Relaxed structures: amorphous C84H16 at 2.321 g/cm³

A learned potential made each cell by melting and quenching, and DFT then relaxed it at 0 K.

A cell of the glass, at a fixed density (C95H18), relaxed in r2SCAN+rVV10:
113
Lattice="9.3953 0 0 0 9.3953 0 0 0 9.3953" pbc="T T T"
C 1.859 1.657 0.095
C 8.777 2.664 0.057
C 4.952 2.747 0.246
C 1.749 7.344 0.184
C 7.147 8.079 0.225
C 7.397 2.246 0.28
C 8.928 4.098 0.258
C 7.778 4.875 0.285
C 3.064 6.683 0.288
C 0.372 1.735 0.467
C 1.873 3.799 1.074
C 8.006 7.205 1.079
C 0.618 4.338 1.21
C 5.965 8.173 1.156
C 1.112 7.745 1.331
H 3.027 0.247 1.385
C 7.181 1.465 1.397
C 4.761 2.079 1.424
C 3.886 6.947 1.399
C 2.485 1.185 1.51
C 7.541 5.811 1.501
C 5.347 6.885 1.455
C 0.125 1.141 1.746
C 9.149 7.663 1.766
H 4.562 4.37 1.921
C 6.062 5.844 1.883
C 5.87 1.239 2.02
C 3.437 2.246 1.968
C 5.536 9.144 2.03
C 2.738 3.525 2.14
C 8.204 1.163 2.295
C 1.308 0.992 2.437
C 0.221 4.747 2.528
C 3.255 7.448 2.505
C 1.894 7.675 2.482
C 5.369 4.712 2.568
H 6.076 3.88 2.674
C 8.36 5.312 2.679
C 9.186 7.626 3.175
C 4.913 8.852 3.304
C 2.489 4.195 3.372
C 6.202 1.447 3.537
C 7.671 1.12 3.606
C 1.21 4.689 3.559
C 1.108 7.658 3.629
C 3.957 7.94 3.655
C 1.37 0.969 3.89
H 3.301 1.792 3.897
H 6.004 2.469 3.88
C 4.746 5.015 3.909
C 7.801 5.94 3.878
C 8.08 7.247 3.984
C 5.397 0.425 4.287
C 3.533 4.471 4.359
C 2.479 1.445 4.519
H 0.963 5.127 4.514
H 7.607 7.909 4.689
C 0.322 0.481 4.784
C 8.34 0.733 4.755
C 1.815 7.604 4.808
H 4.615 0.828 4.912
C 6.869 5.493 4.913
C 5.501 5.662 4.888
C 3.189 7.828 4.866
H 6.043 9.252 4.937
C 3.355 4.304 5.765
C 2.606 1.726 5.963
C 2.399 3.232 6.165
C 7.541 5.578 6.188
C 5.032 6.079 6.184
C 1.533 8.045 6.183
C 0.763 9.345 6.173
C 7.856 0.62 6.308
H 3.584 1.399 6.269
C 3.125 8.205 6.258
C 7.726 3.138 6.397
H 5.657 3.698 6.373
C 8.358 4.434 6.386
C 6.348 2.88 6.475
C 1.104 3.367 6.57
C 0.343 4.549 6.598
C 8.507 1.983 6.672
C 4.171 5.058 6.691
C 7.373 6.868 6.737
C 5.966 7.26 6.685
C 8.789 8.985 6.705
C 6.402 0.409 6.817
C 1.509 1.078 6.895
C 5.803 1.652 6.865
C 0.461 2.136 6.857
C 1.022 5.698 6.881
C 8.583 7.672 6.927
C 5.527 8.595 6.929
C 0.57 7.117 7.049
C 4.011 8.758 7.15
H 4.783 1.667 7.189
H 3.852 2.716 7.876
C 2.014 5.912 7.88
C 4.19 4.789 8.228
C 3.421 0.101 8.266
C 2.243 0.804 8.251
H 1.74 3.523 8.426
C 1.24 6.965 8.362
C 5.55 5.22 8.639
C 3.167 5.758 8.633
H 5.697 6.281 8.614
H 6.842 7.616 8.692
C 3.83 3.325 8.78
C 6.568 4.416 9.007
H 4.016 0.118 9.175
C 2.337 3.14 9.236
C 6.319 3.03 9.262
H 7.644 9.02 9.391

A cell of the glass, at a fixed density (C94H18), relaxed in r2SCAN+rVV10:
112
Lattice="9.3627 0 0 0 9.3627 0 0 0 9.3627" pbc="T T T"
C 3.171 5.978 0.128
C 4.477 5.091 0.162
H 6.264 1.821 0.252
C 8.553 8.379 0.252
C 3.267 8.753 0.351
C 5.296 1.367 0.456
H 1.918 3.658 0.531
H 1.047 0.017 0.567
C 0.25 6.425 0.65
C 2.627 7.333 0.724
C 0.106 5.016 0.755
C 6.421 6.088 0.837
C 4.416 2.533 0.999
C 7.739 9.313 0.989
C 8.571 7.129 1.06
C 2.941 1.953 1.231
C 8.859 2.289 1.205
C 5.504 5.169 1.242
C 2.894 0.376 1.302
C 8.039 1.164 1.455
C 5.496 0.355 1.602
C 6.52 8.798 1.59
C 7.444 6.551 1.836
C 8.865 4.553 1.998
H 7.304 1.503 2.174
C 5.064 2.989 2.296
C 8.907 3.161 2.337
C 5.694 4.211 2.332
H 3.256 4.465 2.346
C 2.462 7.573 2.348
C 6.614 7.649 2.501
C 2.471 9.056 2.472
C 2.416 2.525 2.569
C 7.861 5.275 2.582
H 3.422 7.247 2.745
C 5.052 0.65 2.936
H 1.051 5.981 2.926
C 2.605 3.865 2.97
H 0.412 7.597 3.049
H 4.14 5.823 3.126
C 4.969 1.974 3.325
C 1.289 6.977 3.274
C 6.723 4.617 3.388
H 8.162 0.708 3.541
C 2.123 1.704 3.648
C 2.256 0.325 3.689
C 8.95 2.762 3.656
C 5.879 7.696 3.656
H 6.298 5.509 3.844
C 5.412 9.036 3.955
C 8.561 1.469 4.194
C 4.276 5.884 4.191
C 2.328 4.412 4.262
H 1.943 2.189 4.599
C 9.235 3.852 4.635
C 6.865 3.844 4.725
C 5.277 6.715 4.652
C 4.781 2.272 4.785
C 1.255 6.931 4.834
H 3.856 2.848 4.909
C 1.052 4.511 4.897
C 3.416 5.125 4.982
C 2.371 9.113 5.027
C 5.638 0.044 5.234
C 5.931 3.043 5.381
C 8.074 4.088 5.441
C 8.6 1.162 5.508
C 0.893 5.819 5.581
C 1.714 8.05 5.572
C 4.671 1.027 5.779
C 6.747 8.782 5.966
C 3.235 0.394 6.094
C 5.503 6.682 6.057
C 8.007 0.02 6.175
H 9.138 1.828 6.177
C 3.658 5.055 6.387
C 6.411 7.592 6.649
C 6.094 2.695 6.754
H 3.929 7.821 6.763
C 2.582 1.438 6.92
C 8.187 3.993 6.862
C 4.777 5.783 6.906
H 8.893 6.594 6.99
C 4.949 1.719 7.139
C 0.416 5.955 7.053
C 1.838 8.072 7.092
C 3.309 8.614 7.174
C 8.685 8.921 7.319
C 3.556 2.279 7.361
C 7.133 3.262 7.486
C 2.807 4.547 7.53
C 9.293 4.604 7.626
C 1.374 1.19 7.67
C 0.75 9.146 7.743
C 1.516 6.74 7.874
C 6.877 7.429 7.964
C 3.249 3.317 8.33
C 2.52 5.705 8.312
C 5.146 5.781 8.313
C 7.968 8.212 8.274
C 4.8 0.815 8.46
C 3.886 9.128 8.473
H 7.187 3.143 8.558
C 1.081 2.105 8.654
H 5.332 3.469 8.706
C 6.211 6.5 8.817
C 0.004 4.182 9.013
C 4.404 3.605 9.242
C 0.619 8.672 9.236
C 9.303 2.734 9.328
C 2.23 2.786 9.329
C 1.234 7.285 9.309

A cell of the glass, at a fixed density (C95H18), relaxed in r2SCAN+rVV10:
113
Lattice="9.3953 0 0 0 9.3953 0 0 0 9.3953" pbc="T T T"
C 2.345 1.296 0.038
C 3.722 1.147 0.052
H 0.613 2.391 0.107
C 7.509 6.983 0.29
C 9.288 5.235 0.35
C 5.101 7.018 0.386
C 6.467 0.524 0.52
C 7.707 9.321 0.513
C 0.039 7.689 0.593
H 5.358 3.709 0.702
C 8.171 4.249 0.677
C 1.461 0.366 0.826
H 7.254 4.8 0.911
C 3.23 5.652 0.973
C 2.598 4.301 1.138
C 8.062 8.056 1.215
C 4.247 0.496 1.307
H 0.753 0.993 1.384
C 5.602 0.358 1.643
C 0.63 5.671 1.557
C 0.78 7.005 1.636
C 5.092 3.424 1.719
C 8.537 3.374 1.818
C 4.927 6.818 1.848
C 2.087 8.959 1.89
C 3.741 3.616 2.049
C 1.389 4.552 2.105
C 3.593 6.346 2.083
C 0.44 3.408 2.313
H 8.01 7.992 2.296
C 3.39 9.34 2.272
C 7.533 2.543 2.423
C 6.119 2.78 2.5
H 6.967 6.335 2.454
C 1.54 7.834 2.469
C 5.928 6.343 2.747
C 6.059 0.07 3.001
C 8.114 1.427 3.187
C 0.928 2.469 3.24
H 5.7 2.249 3.343
C 2.133 4.816 3.376
C 2.968 6.068 3.396
C 3.123 3.646 3.454
C 3.86 8.866 3.489
C 7.371 0.313 3.572
C 0.066 1.445 3.614
C 2.233 2.502 3.758
C 1.991 7.353 3.787
C 5.544 5.667 3.868
C 5.142 9.003 3.943
H 1.467 4.816 4.238
C 0.648 0.361 4.295
C 4.137 5.617 4.312
C 2.833 8.42 4.42
C 2.739 1.477 4.52
C 8.549 5.629 4.508
C 2.026 0.315 4.607
C 7.87 8.776 4.574
C 3.994 4.053 4.665
C 7.771 4.558 4.693
C 9.3 8.668 4.697
H 3.785 1.503 4.796
C 6.296 4.725 4.79
C 0.815 7.459 5.001
C 5.36 3.548 5.081
H 0.216 3.71 5.241
C 8.546 3.542 5.317
C 9.149 6.483 5.289
C 5.491 8.624 5.299
C 6.85 8.248 5.49
C 3.829 6.29 5.598
C 3.251 7.752 5.694
H 6.272 5.302 5.754
C 3.239 4.043 5.962
C 5.572 2.637 6.175
C 8.175 2.565 6.171
C 2.84 5.399 6.201
H 4.718 6.214 6.219
C 1.827 7.502 6.264
C 4.498 8.355 6.293
C 6.854 2.22 6.605
C 8.457 6.795 6.606
C 7.164 7.453 6.608
H 1.303 3.237 6.822
C 1.855 6.086 6.771
C 3.467 3.214 7.023
H 1.502 8.275 6.95
C 9.138 1.931 7.105
C 4.504 2.259 7.145
C 0.924 2.471 7.471
C 4.9 7.857 7.541
H 5.14 4.87 7.702
C 0.899 5.651 7.7
C 9.072 6.403 7.728
C 6.207 7.344 7.665
C 7.006 1.437 7.763
C 8.361 1.109 7.969
C 3.306 3.99 8.25
C 4.705 1.581 8.424
C 4.28 4.907 8.363
H 1.147 8.653 8.401
C 6.024 1.17 8.721
C 4.074 7.51 8.747
C 0.994 4.826 8.77
C 1.508 2.431 8.875
C 8.693 0.238 8.964
H 3.205 8.094 9.015
C 2.112 3.86 9.126
C 8.766 6.564 9.138
C 6.342 6.946 9.051
H 7.925 3.627 9.196
C 4.049 6.025 9.208
C 0.568 8.918 9.28

A cell of the glass, at a fixed density (C94H18), relaxed in r2SCAN+rVV10:
112
Lattice="9.3627 0 0 0 9.3627 0 0 0 9.3627" pbc="T T T"
H 7.325 8.787 0.01
C 5.402 3.982 0.472
C 5.462 0.994 0.587
C 7.7 0.158 0.691
C 2.935 4.005 0.666
C 5.2 7.298 0.659
C 2.901 8.347 0.918
H 0.098 2.067 0.969
C 7.951 3.947 0.982
C 9.224 4.472 1.009
C 7.61 6.823 0.966
C 6.741 1.094 1.125
C 8.985 0.011 1.207
H 4.65 1.414 1.171
C 4.117 7.927 1.368
C 0.301 8.128 1.433
C 8.987 6.904 1.501
C 6.343 7.07 1.518
H 2.195 1.45 1.68
C 0.097 1.324 1.763
H 3.299 2.462 1.843
C 5.659 3.909 1.83
C 0.289 5.67 1.804
C 1.744 8.164 1.926
C 3.138 3.524 2.074
H 1.061 3.579 2.114
C 7.084 3.606 2.171
C 1.443 1.258 2.448
C 7.005 1.937 2.365
C 4.587 3.638 2.716
C 1.346 5.809 2.715
C 2.114 6.935 2.712
C 4.383 7.788 2.847
C 8.449 1.638 2.863
C 1.857 3.539 2.863
C 5.871 7.397 2.953
C 1.715 9.259 2.964
C 3.373 6.827 3.304
C 5.851 1.738 3.417
C 6.471 8.733 3.397
C 7.809 3.966 3.498
C 5.521 0.403 3.589
C 1.638 2.281 3.605
C 1.699 4.766 3.692
C 4.954 2.8 3.829
C 8.626 2.794 3.82
C 7.764 8.758 3.796
C 4.251 8.983 3.861
C 2.828 9.336 3.947
C 8.656 0.551 3.981
H 2.556 2.052 4.115
C 6.095 6.555 4.181
C 8.389 7.557 4.192
C 0.717 9.142 4.181
H 0.814 4.65 4.315
C 8.016 5.015 4.329
C 3.758 5.925 4.289
C 0.514 2.541 4.644
C 2.921 4.853 4.562
C 7.518 6.42 4.619
C 0.271 7.827 4.681
H 4.444 8.496 4.834
C 1.96 0.16 4.953
C 8.618 1.724 4.953
C 5.008 6.224 4.984
H 8.695 4.746 5.132
C 4.441 2.874 5.328
C 3.191 3.739 5.398
H 6.248 4.225 5.628
H 1.42 6.381 5.768
C 0.801 3.157 6.001
C 0.783 7.26 5.966
C 4.341 1.511 6.111
C 5.749 3.403 6.139
C 7.661 6.547 6.116
C 6.603 2.182 6.25
C 8.025 2.197 6.213
C 2.18 0.151 6.34
C 2.107 3.452 6.37
C 5.132 6.383 6.42
C 5.651 1.151 6.476
C 6.508 6.486 6.843
C 8.897 6.796 6.771
C 1.617 8.256 6.816
C 3.307 0.793 6.852
C 8.976 3.045 6.862
H 2.376 5.826 7.231
C 5.343 3.704 7.529
C 5.994 0.414 7.636
C 4.341 6.624 7.584
C 2.608 3.641 7.701
H 7.056 0.331 7.819
C 2.881 6.482 7.931
C 2.263 7.818 7.92
C 4.006 3.806 7.979
C 8.823 3.586 8.185
C 6.545 6.646 8.211
C 8.911 6.764 8.151
C 3.62 0.608 8.326
C 5.078 0.529 8.667
C 6.236 3.751 8.678
H 0.483 6.899 8.669
C 5.251 6.871 8.691
H 3.235 1.506 8.831
H 2.82 6.039 8.925
C 7.717 6.7 8.91
C 2.613 8.861 8.912
H 1.687 0.082 9.006
C 7.613 3.612 8.959
C 1.89 3.858 8.966
C 0.509 4.049 9.103
C 4.1 4.028 9.361
